Relaxed crystal structures

CuMo2SbO8 (C2/c), relaxed in r2SCAN:
{"group": "C2/c", "cell": {"a": 21.813, "b": 4.907, "c": 5.561, "beta": 100.57}, "sites": [["Cu", "4c", 0.25, 0.25, 0], ["Mo", "8f", 0.1379, 0.2424, 0.2757], ["Sb", "4e", 0, 0.6915, 0.25], ["O", "8f", 0.0525, 0.4109, 0.1178], ["O", "8f", 0.1049, 0.0364, 0.4831], ["O", "8f", 0.1614, 0.4585, 0.9513], ["O", "8f", 0.2112, 0.0821, 0.2802]]}

LiNi3Mo4O16 (P2), relaxed in r2SCAN:
{"group": "P2", "cell": {"a": 4.56, "b": 5.652, "c": 9.721, "beta": 89.87}, "sites": [["Li", "1c", 0.5, 0.6641, 0], ["Ni", "1d", 0.5, 0.6604, 0.5], ["Ni", "2e", 0.4994, 0.3445, 0.249], ["Mo", "1a", 0, 0.1831, 0], ["Mo", "1b", 0, 0.186, 0.5], ["Mo", "2e", -0.0003, 0.8138, 0.2463], ["O", "2e", 0.2147, 0.8853, 0.0942], ["O", "2e", 0.2263, 0.8928, 0.5886], ["O", "2e", 0.2187, 0.1162, 0.3413], ["O", "2e", 0.2288, 0.1037, 0.8403], ["O", "2e", 0.2566, 0.3688, 0.0816], ["O", "2e", 0.264, 0.3846, 0.5775], ["O", "2e", 0.2718, 0.6295, 0.3372], ["O", "2e", 0.2492, 0.6078, 0.8213]]}

Ba15Ca8Mo8O48 (F-43m), relaxed in r2SCAN:
{"group": "F-43m", "cell": {"a": 16.786}, "sites": [["Ba", "4b", 0.5, 0.5, 0.5], ["Ba", "4c", 0.25, 0.25, 0.25], ["Ba", "4d", 0.75, 0.75, 0.75], ["Ba", "24f", 0.2509, 0, 0], ["Ba", "24g", 0.0035, 0.25, 0.25], ["Mo", "16e", 0.1229, 0.1229, 0.1229], ["Mo", "16e", 0.6259, 0.6259, 0.6259], ["Ca", "16e", 0.3746, 0.3746, 0.3746], ["Ca", "16e", 0.8773, 0.8773, 0.8773], ["O", "48h", 0.1298, 0.1298, 0.0121], ["O", "48h", 0.1265, 0.1265, 0.2401], ["O", "48h", 0.625, 0.625, 0.5109], ["O", "48h", 0.6249, 0.6249, 0.7398]]}

LiNi7Mo8O32 (C2), relaxed in r2SCAN:
{"group": "I2", "cell": {"a": 9.124, "b": 11.321, "c": 9.701, "beta": 89.27}, "sites": [["Li", "2a", 0, 0.3396, 0], ["Ni", "2a", 0, 0.8298, 0], ["Ni", "2b", 0.5, 0.3281, 0], ["Ni", "2b", 0.5, 0.8296, 0], ["Ni", "4c", 0.0006, 0.172, 0.2476], ["Ni", "4c", -0.0001, 0.6706, 0.2502], ["Mo", "4c", 0.2466, 0.0937, 0.0006], ["Mo", "4c", 0.2531, 0.593, -0.0016], ["Mo", "4c", 0.2481, 0.4054, 0.249], ["Mo", "4c", 0.7534, 0.4069, 0.249], ["O", "4c", 0.8582, 0.4483, 0.0952], ["O", "4c", 0.8593, 0.9453, 0.089], ["O", "4c", 0.3611, 0.4454, 0.0888], ["O", "4c", 0.362, 0.9439, 0.0932], ["O", "4c", 0.8651, 0.0566, 0.341], ["O", "4c", 0.8613, 0.5538, 0.3404], ["O", "4c", 0.3594, 0.0535, 0.3411], ["O", "4c", 0.363, 0.555, 0.3422], ["O", "4c", 0.8779, 0.1875, 0.0805], ["O", "4c", 0.8806, 0.689, 0.0796], ["O", "4c", 0.3819, 0.1888, 0.0801], ["O", "4c", 0.3801, 0.6905, 0.0789], ["O", "4c", 0.8806, 0.3091, 0.3292], ["O", "4c", 0.8806, 0.8113, 0.3293], ["O", "4c", 0.3838, 0.3112, 0.3304], ["O", "4c", 0.3746, 0.806, 0.3254]]}

NaNi7Mo8O32 (P1), relaxed in r2SCAN:
{"group": "P1", "cell": {"a": 8.57, "b": 8.724, "c": 8.882, "alpha": 99.67, "beta": 116.32, "gamma": 111.04}, "sites": [["Na", "1a", 0, 0, 0], ["Ni", "1a", 0.2351, 0.9134, 0.663], ["Ni", "1a", 0.2414, 0.4154, 0.1647], ["Ni", "1a", 0.496, 0.0127, 0.5136], ["Ni", "1a", 0.4956, 0.5098, 0.0122], ["Ni", "1a", 0.7375, 0.9133, 0.1621], ["Ni", "1a", 0.7377, 0.4165, 0.6679], ["Ni", "1a", 0.9969, 0.5133, 0.515], ["Mo", "1a", 0.0031, 0.6734, 0.1992], ["Mo", "1a", 0.0056, 0.1842, 0.69], ["Mo", "1a", 0.2287, 0.7441, 0.9823], ["Mo", "1a", 0.2297, 0.2451, 0.4833], ["Mo", "1a", 0.5018, 0.6786, 0.6926], ["Mo", "1a", 0.5108, 0.1865, 0.1998], ["Mo", "1a", 0.7251, 0.7495, 0.4809], ["Mo", "1a", 0.7305, 0.2441, 0.9855], ["O", "1a", 0.0312, 0.0689, 0.2766], ["O", "1a", 0.0332, 0.5662, 0.7679], ["O", "1a", 0.0446, 0.3069, 0.5359], ["O", "1a", 0.0488, 0.7794, 0.0424], ["O", "1a", 0.1902, 0.1227, 0.6409], ["O", "1a", 0.1902, 0.603, 0.1449], ["O", "1a", 0.2014, 0.8554, 0.4107], ["O", "1a", 0.2023, 0.3568, 0.9094], ["O", "1a", 0.2773, 0.9339, 0.9169], ["O", "1a", 0.2804, 0.6975, 0.643], ["O", "1a", 0.2854, 0.4388, 0.4201], ["O", "1a", 0.3098, 0.23, 0.1668], ["O", "1a", 0.4433, 0.9895, 0.2554], ["O", "1a", 0.4474, 0.4872, 0.7579], ["O", "1a", 0.4468, 0.7241, 0.0322], ["O", "1a", 0.4503, 0.2271, 0.532], ["O", "1a", 0.5199, 0.5657, 0.2639], ["O", "1a", 0.5346, 0.0673, 0.7695], ["O", "1a", 0.5453, 0.3044, 0.0378], ["O", "1a", 0.5446, 0.8066, 0.5357], ["O", "1a", 0.6801, 0.8509, 0.9072], ["O", "1a", 0.6883, 0.1217, 0.1425], ["O", "1a", 0.6907, 0.625, 0.6427], ["O", "1a", 0.708, 0.3601, 0.4154], ["O", "1a", 0.7747, 0.9332, 0.4057], ["O", "1a", 0.7788, 0.436, 0.9217], ["O", "1a", 0.7851, 0.2, 0.6464], ["O", "1a", 0.7856, 0.6961, 0.1484], ["O", "1a", 0.9408, 0.9833, 0.7314], ["O", "1a", 0.9418, 0.7247, 0.526], ["O", "1a", 0.9466, 0.4825, 0.262], ["O", "1a", 0.9614, 0.2481, 0.0418]]}

LiZn7Mo8O32 (C2), relaxed in r2SCAN:
{"group": "I2", "cell": {"a": 9.335, "b": 11.496, "c": 9.736, "beta": 90.23}, "sites": [["Li", "2a", 0, 0.3415, 0], ["Zn", "2a", 0, 0.8467, 0], ["Zn", "2b", 0.5, 0.3419, 0], ["Zn", "2b", 0.5, 0.8441, 0], ["Zn", "4c", 0.0005, 0.1602, 0.248], ["Zn", "4c", 0.0008, 0.658, 0.2498], ["Mo", "4c", 0.2478, 0.0952, 0], ["Mo", "4c", 0.2518, 0.5949, -0.0011], ["Mo", "4c", 0.248, 0.4043, 0.2482], ["Mo", "4c", 0.7548, 0.4059, 0.2472], ["O", "4c", 0.8575, 0.4488, 0.0968], ["O", "4c", 0.856, 0.9485, 0.0939], ["O", "4c", 0.358, 0.4474, 0.0928], ["O", "4c", 0.3593, 0.947, 0.0963], ["O", "4c", 0.8611, 0.0547, 0.3447], ["O", "4c", 0.8595, 0.5524, 0.3441], ["O", "4c", 0.3568, 0.0527, 0.344], ["O", "4c", 0.3604, 0.5539, 0.3462], ["O", "4c", 0.8758, 0.1885, 0.0791], ["O", "4c", 0.8784, 0.6875, 0.0783], ["O", "4c", 0.3794, 0.1876, 0.0781], ["O", "4c", 0.378, 0.689, 0.0777], ["O", "4c", 0.8794, 0.3111, 0.329], ["O", "4c", 0.8781, 0.8136, 0.3276], ["O", "4c", 0.3801, 0.3135, 0.3287], ["O", "4c", 0.3749, 0.8088, 0.3252]]}

LiNi7Mo8O32 (P2), relaxed in r2SCAN:
{"group": "P2", "cell": {"a": 9.521, "b": 8.729, "c": 7.63, "beta": 114.09}, "sites": [["Li", "1b", 0, 0.1948, 0.5], ["Ni", "1b", 0, 0.8153, 0.5], ["Ni", "1d", 0.5, 0.6863, 0.5], ["Ni", "1d", 0.5, 0.3135, 0.5], ["Ni", "2e", 0.8182, 0, 0.1623], ["Ni", "2e", 0.3154, 0.4987, 0.1574], ["Mo", "1a", 0, 0.2171, 0], ["Mo", "1a", 0, 0.7771, 0], ["Mo", "1c", 0.5, 0.7206, 0], ["Mo", "1c", 0.5, 0.2804, 0], ["Mo", "2e", 0.2166, -0.0013, 0.3599], ["Mo", "2e", 0.7219, 0.5044, 0.3631], ["O", "2e", 0.1561, -0.0034, 0.0883], ["O", "2e", 0.6539, 0.5029, 0.0892], ["O", "2e", 0.146, -0.0234, 0.5618], ["O", "2e", 0.6503, 0.5008, 0.5609], ["O", "2e", 0.003, 0.1468, 0.2365], ["O", "2e", 0, 0.8457, 0.2362], ["O", "2e", 0.5001, 0.6529, 0.2376], ["O", "2e", 0.4997, 0.3491, 0.237], ["O", "2e", 0.1584, 0.3369, 0.08], ["O", "2e", 0.1571, 0.6569, 0.0811], ["O", "2e", 0.6574, 0.841, 0.08], ["O", "2e", 0.6576, 0.1602, 0.0837], ["O", "2e", 0.1632, 0.3473, 0.5807], ["O", "2e", 0.1541, 0.6625, 0.5734], ["O", "2e", 0.66, 0.8436, 0.5836], ["O", "2e", 0.6628, 0.1557, 0.5675]]}

LiNi7Mo8O32 (Pm), relaxed in r2SCAN:
{"group": "Pm", "cell": {"a": 9.534, "b": 8.704, "c": 7.648, "beta": 114.06}, "sites": [["Li", "1a", 0.8035, 0, 0.1569], ["Ni", "1a", 0.1804, 0, 0.8439], ["Ni", "1b", 0.3128, 0.5, 0.157], ["Ni", "1b", 0.6848, 0.5, 0.8432], ["Ni", "2c", -0.0005, 0.1828, 0.5008], ["Ni", "2c", 0.5016, 0.6847, 0.5015], ["Mo", "2c", 0.0005, 0.2159, 0.0108], ["Mo", "2c", 0.4931, 0.7211, -0.0026], ["Mo", "1a", 0.2237, 0, 0.367], ["Mo", "1a", 0.7827, 0, 0.6409], ["Mo", "1b", 0.7187, 0.5, 0.3598], ["Mo", "1b", 0.2786, 0.5, 0.6366], ["O", "1a", 0.1565, 0, 0.0934], ["O", "1a", 0.8543, 0, 0.9131], ["O", "1b", 0.6505, 0.5, 0.0868], ["O", "1b", 0.3421, 0.5, 0.9097], ["O", "1a", 0.1525, 0, 0.5639], ["O", "1a", 0.8527, 0, 0.4459], ["O", "1b", 0.6504, 0.5, 0.5613], ["O", "1b", 0.35, 0.5, 0.4387], ["O", "2c", 0.009, 0.1557, 0.2453], ["O", "2c", 0.016, 0.1462, 0.7689], ["O", "2c", 0.4972, 0.6522, 0.2361], ["O", "2c", 0.4965, 0.6517, 0.7623], ["O", "2c", 0.1558, 0.3394, 0.081], ["O", "2c", 0.8427, 0.3363, 0.9187], ["O", "2c", 0.6502, 0.8365, 0.0765], ["O", "2c", 0.3345, 0.845, 0.9175], ["O", "2c", 0.1583, 0.3427, 0.5755], ["O", "2c", 0.8391, 0.3425, 0.4211], ["O", "2c", 0.6639, 0.8411, 0.5816], ["O", "2c", 0.3444, 0.8431, 0.4277]]}

LiNi7Mo8O32 (P2), relaxed in r2SCAN:
{"group": "P2", "cell": {"a": 4.562, "b": 11.313, "c": 9.709, "beta": 89.25}, "sites": [["Li", "1c", 0.5, 0.3379, 0], ["Ni", "1d", 0.5, 0.3316, 0.5], ["Ni", "2e", 0.5004, 0.171, 0.2482], ["Mo", "1a", 0, 0.0929, 0], ["Mo", "1b", 0, 0.0932, 0.5], ["Mo", "2e", -0.0004, 0.4057, 0.2474], ["O", "2e", 0.2124, 0.4488, 0.0931], ["O", "2e", 0.2215, 0.447, 0.5902], ["O", "2e", 0.2209, 0.0543, 0.3407], ["O", "2e", 0.2242, 0.0513, 0.8401], ["O", "2e", 0.2567, 0.1844, 0.0809], ["O", "2e", 0.2608, 0.1896, 0.5783], ["O", "2e", 0.2629, 0.3116, 0.3299], ["O", "2e", 0.252, 0.3067, 0.8242], ["Ni", "1c", 0.5, 0.8268, 0], ["Ni", "1d", 0.5, 0.8289, 0.5], ["Ni", "2e", 0.4984, 0.6715, 0.2507], ["Mo", "1a", 0, 0.5916, 0], ["Mo", "1b", 0, 0.5927, 0.5], ["Mo", "2e", -0.0028, 0.9069, 0.2493], ["O", "2e", 0.2215, 0.9411, 0.091], ["O", "2e", 0.2236, 0.9446, 0.5903], ["O", "2e", 0.224, 0.5573, 0.3415], ["O", "2e", 0.2291, 0.5568, 0.8406], ["O", "2e", 0.2605, 0.6896, 0.0801], ["O", "2e", 0.2619, 0.6903, 0.5798], ["O", "2e", 0.2594, 0.8105, 0.3301], ["O", "2e", 0.2631, 0.8081, 0.8284]]}
